Relaxed structures from a DFT study of the gas-phase oxidative addition Ir(EtCp) + NH3 → IrH(EtCp)(NH2)

They can include metastable forms and fragments. Learned potentials proposed many of the starting structures.

A free molecule (7 C, 12 H, 1 Ir and 1 N atoms, singlet), relaxed in ωB97X-D3(BJ):
21
pbc="F F F"
Ir 0.381 0.382 1.242
C 1.02 -0.592 -2.211
H 1.817 -0.28 -1.519
H 0.621 0.312 -2.696
H 1.464 -1.222 -2.997
C -0.071 -1.354 -1.459
H 0.343 -2.281 -1.033
H -0.869 -1.658 -2.159
C -0.704 -0.57 -0.343
C -1.096 0.832 -0.388
H -0.926 1.516 -1.218
C -1.669 1.157 0.855
H -2.015 2.143 1.168
C -1.687 -0.037 1.682
H -2.093 -0.108 2.69
C -1.162 -1.109 0.905
H -1.045 -2.143 1.226
H 1.321 -0.521 2.177
N 1.831 1.603 1.339
H 1.863 2.506 0.885
H 2.677 1.422 1.856

The reactants' complex (7 C, 12 H, 1 Ir and 1 N atoms, triplet), relaxed in ωB97X-D3(BJ):
21
pbc="F F F"
Ir 0.499 -0.997 -0.635
C -1.993 1.76 -0.34
H -1.272 2.591 -0.274
H -1.808 1.233 -1.29
H -3.004 2.197 -0.37
C -1.844 0.797 0.836
H -2.602 0.001 0.763
H -2.049 1.333 1.781
C -0.488 0.15 0.938
C -0.235 -1.196 1.387
H -0.998 -1.914 1.687
C 1.189 -1.381 1.477
H 1.7 -2.283 1.812
C 1.81 -0.164 1.071
H 2.884 0.015 1.018
C 0.788 0.784 0.747
H 0.95 1.815 0.435
N 1.492 -1.161 -2.522
H 0.884 -0.879 -3.285
H 1.774 -2.122 -2.689
H 2.323 -0.579 -2.55
